Relaxed structures from a DFT study of one added water molecule (whole or as two hydroxyls) in amorphous In-Ga-Zn oxide (In:Ga:Zn = 1:2:1)

They can include metastable forms and reference structures, such as a clean host or a free molecule. Learned potentials proposed many of the starting structures, and made any amorphous part.

A periodic cell (Ga36H2In18O100Zn18), relaxed in r2SCAN:
174
Lattice="12.8631 0 0 0 12.8631 0 0 0 12.8631" pbc="T T T"
Ga 1.955 5.921 0.131
O 5.226 12.387 0.101
In 3.977 1.222 0.227
O 9.81 5.051 0.335
In 3.106 9.624 0.411
O 12.549 9.736 0.368
O 7.179 9.91 0.418
O 2.063 7.751 0.544
O 6.843 4.962 0.639
O 11.924 7.144 0.568
Zn 0.314 1.805 0.702
O 8.259 7.364 0.706
O 12.036 3.792 0.796
Ga 10.298 2.837 0.866
O 2.241 2.23 1.106
Ga 6.751 3.102 1.201
Ga 0.417 8.315 1.242
In 6.206 8.309 1.206
O 4.895 2.796 1.254
O 0.249 12.483 1.443
O 11.384 1.498 1.565
O 8.538 2.566 1.562
Ga 3.216 3.859 1.636
In 10.191 6.725 1.706
O 1.583 5.073 1.772
Ga 5.028 11.628 1.757
O 9.839 11.793 1.802
O 4.734 9.766 1.924
O 4.589 5.404 1.998
H 10.055 9.417 2.029
O 3.46 12.711 1.962
O 2.008 10.223 2.098
Ga 12.758 4.524 2.342
H 4.155 6.176 2.389
Ga 1.759 11.993 2.385
Ga 11.454 12.682 2.413
O 10.228 8.768 2.739
Zn 6.878 5.559 2.816
O 6.223 12.291 2.907
O 11.59 5.772 3.086
O 6.359 7.419 3.064
O 0.324 8.322 3.053
O 8.854 6.226 3.231
In 8.21 11.743 3.209
Zn 2.952 1.431 3.303
O 6.702 3.641 3.27
Zn 8.406 2.456 3.531
O 3.255 3.366 3.508
O 0.164 3.331 3.731
Zn 8.328 8.107 3.704
Ga 11.778 9.373 3.737
O 1.514 0.269 3.777
Zn 2.038 9.171 3.75
O 7.291 9.811 3.805
O 11.957 11.178 3.784
O 10.047 3.404 4
O 11.171 0.663 4.069
O 3.469 7.926 4.077
In 5.242 9.047 4.1
O 8.219 0.723 4.257
Ga 11.559 2.426 4.407
Ga 9.876 5.189 4.444
In 5.096 3.337 4.592
Zn 12.679 6.612 4.621
Zn 5.321 12.36 4.64
Zn 1.792 4.002 4.683
O 4.368 1.204 4.821
O 4.225 10.75 4.88
O 9.407 11.008 4.882
O 1.558 5.879 5.102
Zn 0.744 12.196 5.173
O 12.016 8.405 5.285
O 1.565 10.283 5.298
Ga 10.731 12.174 5.287
Ga 3.181 6.701 5.402
O 8.318 5.127 5.527
O 4.487 5.363 5.518
O 11.138 5.7 5.706
O 8.929 8.199 5.692
In 7.833 10.045 5.898
O 6.198 8.321 5.998
O 6.711 11.942 5.988
Ga 7.971 0.6 6.096
O 11.854 2.313 6.235
O 2.085 2.685 6.16
O 7.225 2.34 6.358
Ga 3.054 10.879 6.392
Ga 3.41 1.385 6.45
In 7.577 6.755 6.51
O 12.182 12.19 6.51
O 9.759 0.359 6.641
Zn 10.639 7.949 6.587
Zn 0.24 9.72 6.563
O 2.313 12.662 6.595
O 4.715 3.016 6.719
Zn 8.2 3.861 6.95
O 3.422 7.677 7.042
Ga 0.582 2.739 7.155
Ga 4.742 4.795 7.279
Ga 11.161 5.015 7.424
Ga 11.422 0.909 7.453
O 4.478 10.678 7.644
O 6.511 5.213 7.686
In 5.197 8.765 7.749
O 11.665 9.345 7.707
Ga 6.019 1.946 7.785
O 12.824 4.315 7.797
O 4.556 0.69 7.87
O 7.195 10.149 7.947
O 1.666 10.46 7.896
Ga 6.037 11.784 7.924
O 7.232 0.411 8.013
O 9.73 4.041 8.06
O 0.386 1.251 8.218
O 10.952 6.733 8.177
Ga 1.147 12.376 8.198
O 8.227 7.123 8.459
O 3.707 5.338 8.685
Ga 2.804 6.968 8.651
O 1.053 6.607 8.799
Zn 12.463 7.792 8.938
Zn 8.922 0.353 8.969
O 9.655 11.43 9.036
O 10.674 1.314 9.132
Ga 11.335 10.473 9.156
O 5.66 2.908 9.292
Ga 8.479 10.041 9.299
O 12.569 11.848 9.378
O 5.548 7.664 9.46
Ga 9.688 7.19 9.586
O 2.386 12.497 9.618
Ga 4.137 0.209 9.712
In 0.734 4.72 9.729
In 6.844 6.016 9.667
O 2.136 3.224 9.774
O 9.978 9.04 9.762
O 5.603 11.988 9.829
In 9.913 3.189 10.005
O 3.033 8.308 9.974
In 1.85 10.128 9.964
O 8.17 1.863 10.117
Zn 3.948 3.787 10.087
O 12.695 9.304 10.206
Zn 11.73 0.497 10.531
O 11.716 4.063 10.461
Zn 1.78 1.525 10.574
Ga 6.781 3.194 10.717
O 8.169 4.519 10.741
O 7.421 9.72 10.716
O 10.988 6.862 10.874
Ga 4.657 8.231 10.945
O 3.797 1.469 11.038
O 5.529 4.771 11.02
O 8.206 7.079 11.083
O 0.831 5.69 11.615
O 0.401 0.903 11.734
In 6.314 11.196 11.697
In 11.462 8.668 11.8
O 4.603 9.802 11.818
O 11.116 11.931 11.785
Ga 8.369 1.293 11.928
O 2.019 10.797 11.905
O 9.978 2.196 12.012
In 11.693 5.298 12.13
Ga 8.222 8.743 12.146
O 8.228 12.355 12.125
O 6.82 2.254 12.333
Ga 8.267 5.694 12.407
In 0.208 11.633 12.405
O 5.158 7.247 12.501
O 9.788 9.591 12.623
O 3.361 4.754 12.678
Ga 5.096 5.396 12.796
Ga 9.69 11.443 12.816

A periodic cell (Ga36H2In18O100Zn18), relaxed in HSE06:
174
Lattice="12.8631 0 0 0 12.8631 0 0 0 12.8631" pbc="T T T"
Ga 1.941 5.911 0.141
O 5.241 12.382 0.102
In 4.003 1.217 0.229
O 9.802 5.119 0.309
In 3.095 9.611 0.403
O 12.546 9.734 0.365
O 7.153 9.906 0.403
O 2.045 7.744 0.541
O 6.834 4.972 0.631
O 11.895 7.162 0.566
Zn 0.331 1.769 0.695
O 8.231 7.381 0.704
O 11.981 3.804 0.807
Ga 10.304 2.793 0.864
O 2.26 2.218 1.083
O 4.908 2.793 1.243
Ga 6.759 3.116 1.187
Ga 0.401 8.31 1.235
In 6.194 8.311 1.198
O 0.257 12.465 1.444
O 11.401 1.471 1.548
O 8.546 2.604 1.573
Ga 3.213 3.846 1.622
In 10.178 6.724 1.709
O 1.564 5.047 1.766
Ga 5.038 11.615 1.751
O 9.824 11.805 1.803
O 4.731 9.761 1.912
O 4.581 5.401 1.993
H 10.047 9.414 2.038
O 3.475 12.707 1.951
O 2.028 10.227 2.087
Ga 12.735 4.518 2.34
H 4.147 6.168 2.382
Ga 1.775 11.992 2.374
Ga 11.458 12.668 2.416
O 10.227 8.767 2.741
Zn 6.874 5.569 2.812
O 6.231 12.271 2.903
O 0.325 8.341 3.041
O 11.585 5.779 3.081
O 6.356 7.435 3.053
O 8.855 6.231 3.237
In 8.212 11.757 3.224
Zn 2.975 1.41 3.303
O 6.684 3.652 3.282
Zn 8.394 2.471 3.539
O 3.25 3.353 3.493
O 0.144 3.333 3.73
Zn 8.328 8.114 3.713
Zn 2.044 9.176 3.742
Ga 11.778 9.371 3.734
O 1.528 0.252 3.77
O 7.287 9.816 3.824
O 11.938 11.174 3.779
O 10.038 3.406 4.031
O 11.169 0.667 4.062
O 3.477 7.936 4.095
In 5.248 9.046 4.102
O 8.206 0.734 4.263
Ga 11.549 2.427 4.42
Ga 9.876 5.195 4.453
In 5.072 3.349 4.578
Zn 12.672 6.603 4.63
Zn 5.334 12.359 4.639
Zn 1.783 3.99 4.672
O 4.371 1.207 4.824
O 4.24 10.745 4.879
O 9.391 11.033 4.89
O 1.562 5.875 5.089
Zn 0.755 12.192 5.175
O 12.021 8.406 5.278
O 1.578 10.284 5.303
Ga 10.728 12.184 5.283
Ga 3.178 6.695 5.396
O 8.33 5.161 5.546
O 4.475 5.355 5.509
O 11.153 5.675 5.705
O 8.927 8.22 5.707
In 7.829 10.055 5.898
O 6.194 8.313 6.01
O 6.72 11.949 5.995
Ga 7.975 0.602 6.103
O 11.868 2.299 6.237
O 2.094 2.693 6.176
O 7.257 2.332 6.407
Ga 3.067 10.887 6.384
Ga 3.417 1.39 6.453
In 7.589 6.777 6.528
O 12.177 12.194 6.494
O 9.761 0.361 6.649
Zn 10.649 7.976 6.597
Zn 0.261 9.706 6.573
O 2.326 12.66 6.597
O 4.744 3.021 6.699
Zn 8.204 3.883 6.955
O 3.408 7.656 7.046
Ga 0.586 2.736 7.16
Ga 4.757 4.795 7.264
Ga 11.165 5.016 7.429
Ga 11.439 0.899 7.454
O 4.496 10.664 7.625
O 6.509 5.239 7.686
In 5.171 8.746 7.738
O 11.687 9.332 7.715
Ga 6.024 1.94 7.797
O 12.815 4.296 7.823
O 4.544 0.714 7.881
O 7.218 10.152 7.939
O 1.682 10.461 7.904
Ga 6.056 11.76 7.932
O 7.222 0.396 8.029
O 9.742 4.039 8.065
O 0.4 1.24 8.206
O 10.935 6.731 8.165
Ga 1.165 12.371 8.204
O 8.225 7.117 8.469
O 3.714 5.334 8.664
Ga 2.787 6.946 8.651
O 1.047 6.58 8.845
Zn 8.941 0.36 8.937
Zn 12.434 7.746 9.014
O 9.67 11.433 9.043
O 10.69 1.317 9.13
Ga 11.342 10.465 9.143
O 5.665 2.918 9.293
Ga 8.487 10.057 9.301
O 12.569 11.843 9.354
O 5.551 7.681 9.457
Ga 9.686 7.201 9.587
O 2.391 12.488 9.621
Ga 4.138 0.195 9.708
In 6.841 6.032 9.664
O 9.976 9.047 9.75
O 2.133 3.232 9.816
In 0.715 4.696 9.758
O 5.592 11.966 9.824
In 9.916 3.186 9.998
O 3.03 8.298 9.96
In 1.835 10.105 9.96
O 8.177 1.881 10.101
Zn 3.952 3.805 10.062
O 12.685 9.316 10.217
Zn 11.741 0.469 10.521
O 11.689 4.079 10.478
Zn 1.806 1.511 10.592
Ga 6.787 3.217 10.711
O 8.159 4.542 10.732
O 7.431 9.738 10.716
O 11.046 6.897 10.829
Ga 4.646 8.231 10.938
O 5.53 4.793 11.015
O 3.806 1.431 11.05
O 8.227 7.097 11.079
O 0.81 5.659 11.642
O 0.411 0.879 11.731
In 6.302 11.187 11.691
In 11.448 8.689 11.807
O 4.585 9.795 11.816
O 11.125 11.926 11.799
Ga 8.359 1.292 11.897
O 1.997 10.763 11.895
O 9.957 2.197 12.011
In 11.669 5.318 12.132
Ga 8.214 8.756 12.146
O 8.227 12.36 12.119
O 6.834 2.272 12.322
Ga 8.252 5.719 12.401
In 0.209 11.622 12.411
O 5.148 7.253 12.498
O 9.777 9.603 12.619
O 3.359 4.764 12.688
Ga 5.089 5.405 12.791
Ga 9.686 11.454 12.816

A periodic cell (Ga36H2In18O100Zn18), relaxed in r2SCAN:
174
Lattice="12.8631 0 0 0 12.8631 0 0 0 12.8631" pbc="T T T"
Ga 1.959 5.95 0.132
O 5.229 12.392 0.085
In 4.024 1.251 0.202
O 9.816 5.131 0.334
In 3.145 9.623 0.364
O 12.561 9.779 0.356
O 7.14 9.884 0.378
O 6.737 5.019 0.505
O 12.001 7.157 0.531
O 2.077 7.772 0.514
Zn 0.287 1.823 0.638
O 8.255 7.392 0.674
Ga 10.281 2.888 0.833
O 12.021 3.818 0.751
O 2.23 2.242 0.968
Ga 6.723 3.233 1.188
Ga 0.445 8.368 1.227
O 4.877 2.847 1.292
In 6.304 8.241 1.265
O 0.238 12.521 1.396
O 11.372 1.552 1.546
O 8.514 2.688 1.542
Ga 3.146 3.812 1.606
O 1.553 5.057 1.745
In 10.231 6.899 1.669
Ga 5.022 11.596 1.727
O 9.822 11.899 1.742
O 4.753 9.726 1.887
O 3.474 12.728 1.943
O 2.03 10.247 2.044
Ga 12.729 4.519 2.312
Ga 1.749 12.015 2.323
O 4.098 5.719 2.388
Ga 11.443 12.717 2.365
H 3.35 6.268 2.667
H 4.902 6.267 2.693
O 10.344 8.734 2.732
O 6.233 12.215 2.883
O 6.079 7.171 3.027
O 0.387 8.325 3.037
O 11.589 5.771 3.078
In 8.228 11.7 3.133
Zn 2.994 1.367 3.326
O 6.676 3.708 3.264
O 8.954 6.377 3.255
Zn 8.408 2.445 3.486
O 3.209 3.308 3.467
Zn 7.184 5.593 3.459
O 1.506 0.262 3.739
O 0.141 3.325 3.697
Zn 2.052 9.231 3.725
Ga 11.772 9.368 3.665
O 7.312 9.684 3.737
Zn 8.788 8.361 3.775
O 11.971 11.19 3.776
O 11.148 0.665 4.03
O 10.026 3.425 4.019
O 3.431 7.952 4.094
In 5.253 8.988 4.07
O 8.202 0.709 4.182
Ga 11.541 2.418 4.379
Ga 9.999 5.245 4.351
In 5.054 3.334 4.539
Zn 12.719 6.678 4.562
Zn 5.332 12.336 4.605
Zn 1.762 3.981 4.654
O 4.39 1.188 4.806
O 9.381 10.99 4.819
O 4.262 10.717 4.863
O 1.561 5.864 5.055
Zn 0.734 12.181 5.13
Ga 10.751 12.128 5.219
O 8.226 5.193 5.34
O 12.084 8.44 5.27
O 1.598 10.315 5.281
Ga 3.166 6.701 5.394
O 4.495 5.376 5.458
O 11.123 5.759 5.711
O 8.991 8.272 5.784
In 7.798 10.064 5.87
O 6.721 11.945 5.948
Ga 7.997 0.598 6.027
O 6.216 8.326 5.978
O 2.092 2.685 6.139
O 11.856 2.307 6.2
O 7.256 2.347 6.28
Ga 3.414 1.382 6.43
Ga 3.077 10.895 6.367
In 7.631 6.805 6.492
Zn 0.276 9.721 6.531
O 12.18 12.174 6.476
O 9.77 0.325 6.572
Zn 10.728 7.963 6.594
O 2.324 12.67 6.566
O 4.735 3.026 6.666
Zn 8.195 3.912 6.814
O 3.423 7.675 7.021
Ga 0.582 2.726 7.13
Ga 4.778 4.813 7.207
Ga 11.414 0.89 7.399
Ga 11.166 5.023 7.409
O 6.548 5.222 7.609
O 4.491 10.696 7.627
Ga 6.05 1.945 7.702
In 5.189 8.777 7.715
O 11.733 9.341 7.711
O 4.577 0.698 7.825
O 12.823 4.307 7.763
O 7.257 0.426 7.949
O 7.195 10.168 7.922
O 1.694 10.475 7.885
Ga 6.053 11.8 7.901
O 9.694 4.063 7.979
O 0.372 1.235 8.178
O 10.994 6.726 8.186
Ga 1.158 12.376 8.176
O 8.272 7.1 8.431
O 3.704 5.314 8.593
Ga 2.822 6.954 8.632
O 1.074 6.593 8.808
Zn 8.918 0.36 8.95
Zn 12.496 7.794 8.959
O 9.664 11.449 9.021
O 10.662 1.337 9.077
Ga 11.346 10.475 9.134
O 5.683 2.873 9.223
Ga 8.485 10.06 9.27
O 5.568 7.651 9.4
O 12.577 11.853 9.359
In 6.887 6.013 9.601
Ga 9.721 7.204 9.571
O 2.406 12.537 9.589
Ga 4.161 0.237 9.678
O 2.119 3.193 9.69
In 0.725 4.702 9.701
O 9.981 9.052 9.68
O 5.635 12.033 9.8
Zn 3.95 3.705 9.897
O 3.064 8.309 9.932
In 1.878 10.128 9.947
In 9.887 3.205 9.953
O 8.159 1.854 10.103
O 12.717 9.32 10.207
O 11.673 4.115 10.41
Zn 11.721 0.506 10.473
Zn 1.797 1.512 10.552
Ga 6.782 3.179 10.664
O 8.149 4.521 10.704
O 7.391 9.72 10.66
O 5.485 4.773 10.827
O 11.024 6.909 10.86
Ga 4.709 8.279 10.883
O 3.829 1.504 11.004
O 8.222 7.083 11.049
O 0.874 5.607 11.61
O 0.386 0.925 11.682
O 4.58 9.863 11.717
In 6.321 11.209 11.67
In 11.483 8.704 11.803
O 11.114 11.974 11.762
Ga 8.343 1.315 11.928
O 2.025 10.814 11.883
O 9.94 2.242 11.991
In 11.696 5.331 12.105
Ga 8.2 8.759 12.097
O 8.216 12.372 12.109
O 6.789 2.298 12.322
Ga 8.263 5.731 12.408
O 5.19 7.295 12.434
In 0.209 11.657 12.355
Ga 5.133 5.445 12.511
O 9.766 9.631 12.467
O 3.445 4.843 12.808
Ga 9.694 11.451 12.789

A periodic cell (Ga36H2In18O100Zn18), relaxed in HSE06:
174
Lattice="12.8631 0 0 0 12.8631 0 0 0 12.8631" pbc="T T T"
Ga 1.946 5.938 0.144
O 5.245 12.39 0.084
In 4.05 1.245 0.202
O 9.807 5.216 0.312
In 3.132 9.611 0.357
O 12.565 9.772 0.352
O 7.116 9.886 0.364
O 6.732 5.021 0.488
O 11.976 7.17 0.532
O 2.064 7.763 0.514
Zn 0.306 1.775 0.635
O 8.219 7.414 0.668
Ga 10.288 2.826 0.838
O 11.957 3.825 0.768
O 2.247 2.224 0.946
Ga 6.732 3.242 1.172
In 6.279 8.246 1.243
Ga 0.432 8.358 1.222
O 4.889 2.842 1.279
O 0.253 12.498 1.397
O 11.392 1.511 1.527
O 8.522 2.718 1.554
Ga 3.137 3.791 1.592
O 1.533 5.027 1.738
In 10.213 6.903 1.672
Ga 5.039 11.586 1.718
O 9.812 11.9 1.745
O 4.749 9.725 1.875
O 3.493 12.723 1.933
O 2.051 10.25 2.035
Ga 12.702 4.511 2.311
Ga 1.772 12.012 2.313
O 4.078 5.727 2.414
Ga 11.452 12.69 2.373
H 3.327 6.267 2.685
H 4.873 6.284 2.693
O 10.344 8.725 2.738
O 6.246 12.2 2.876
O 6.068 7.193 3.007
O 0.389 8.343 3.028
O 11.581 5.775 3.079
In 8.235 11.722 3.147
Zn 3.018 1.345 3.329
O 6.658 3.723 3.275
O 8.951 6.381 3.261
Zn 8.394 2.467 3.498
O 3.207 3.296 3.452
Zn 7.173 5.613 3.457
O 1.524 0.245 3.732
O 0.121 3.326 3.697
Zn 2.058 9.234 3.718
Ga 11.774 9.365 3.66
Zn 8.79 8.371 3.785
O 7.31 9.693 3.763
O 11.953 11.189 3.764
O 11.147 0.669 4.024
O 10.021 3.43 4.044
O 3.441 7.966 4.12
In 5.263 8.988 4.07
O 8.193 0.724 4.189
Ga 11.531 2.419 4.392
Ga 9.996 5.251 4.356
In 5.033 3.349 4.529
Zn 1.755 3.971 4.641
Zn 12.71 6.67 4.57
Zn 5.351 12.337 4.602
O 4.397 1.193 4.809
O 9.369 11.015 4.825
O 4.277 10.717 4.857
O 1.565 5.861 5.043
Zn 0.746 12.18 5.133
Ga 10.747 12.142 5.217
O 12.088 8.444 5.263
O 1.61 10.318 5.285
O 8.228 5.222 5.353
Ga 3.164 6.696 5.392
O 4.485 5.37 5.455
O 11.13 5.745 5.712
O 8.991 8.291 5.797
In 7.797 10.074 5.87
Ga 8.001 0.602 6.034
O 6.214 8.319 5.989
O 6.731 11.953 5.954
O 11.868 2.299 6.203
O 2.099 2.691 6.15
O 7.285 2.342 6.326
Ga 3.422 1.388 6.43
Ga 3.092 10.905 6.354
In 7.641 6.825 6.504
Zn 0.297 9.706 6.538
O 12.175 12.178 6.459
O 9.771 0.331 6.582
O 4.759 3.03 6.648
Zn 10.738 7.978 6.601
O 2.337 12.67 6.566
Zn 8.196 3.934 6.821
O 3.408 7.655 7.029
Ga 0.585 2.725 7.134
Ga 4.791 4.812 7.198
Ga 11.429 0.884 7.4
Ga 11.169 5.023 7.413
O 6.546 5.244 7.61
O 4.509 10.683 7.605
Ga 6.056 1.939 7.712
In 5.164 8.76 7.7
O 11.761 9.321 7.72
O 4.569 0.717 7.833
O 12.815 4.291 7.788
O 7.218 10.174 7.913
O 1.712 10.48 7.893
Ga 6.069 11.78 7.907
O 7.247 0.412 7.965
O 9.706 4.058 7.983
O 0.384 1.226 8.163
O 10.98 6.722 8.179
Ga 1.177 12.373 8.182
O 8.274 7.086 8.436
O 3.712 5.31 8.578
Ga 2.807 6.931 8.634
Zn 8.937 0.367 8.918
O 1.069 6.567 8.854
Zn 12.47 7.752 9.021
O 9.682 11.451 9.026
O 10.679 1.339 9.077
Ga 11.354 10.463 9.12
O 5.687 2.882 9.223
Ga 8.493 10.076 9.269
O 12.58 11.843 9.335
O 5.572 7.673 9.395
In 6.882 6.03 9.597
Ga 9.718 7.214 9.573
O 2.411 12.543 9.59
Ga 4.164 0.229 9.673
O 2.115 3.203 9.735
In 0.705 4.68 9.731
O 9.978 9.056 9.661
O 5.622 12.01 9.795
In 9.89 3.204 9.946
Zn 3.951 3.716 9.879
O 3.058 8.299 9.921
In 1.854 10.1 9.94
O 8.168 1.874 10.085
O 12.705 9.324 10.218
O 11.648 4.131 10.428
Zn 11.732 0.475 10.464
Zn 1.822 1.499 10.568
Ga 6.79 3.201 10.655
O 8.142 4.543 10.692
O 7.404 9.742 10.659
O 5.484 4.791 10.819
O 11.065 6.936 10.829
Ga 4.695 8.28 10.875
O 3.842 1.475 11.015
O 8.234 7.103 11.042
O 0.85 5.577 11.641
O 0.397 0.897 11.678
O 4.569 9.851 11.725
In 6.31 11.203 11.663
In 11.471 8.716 11.812
O 11.126 11.968 11.777
Ga 8.334 1.313 11.896
O 2.007 10.78 11.865
O 9.921 2.242 11.991
In 11.67 5.346 12.113
Ga 8.192 8.776 12.097
O 8.217 12.378 12.1
O 6.804 2.314 12.308
Ga 8.248 5.761 12.399
O 5.178 7.293 12.42
In 0.213 11.642 12.361
Ga 5.128 5.447 12.501
O 9.76 9.641 12.461
O 3.447 4.855 12.829
Ga 9.691 11.462 12.788
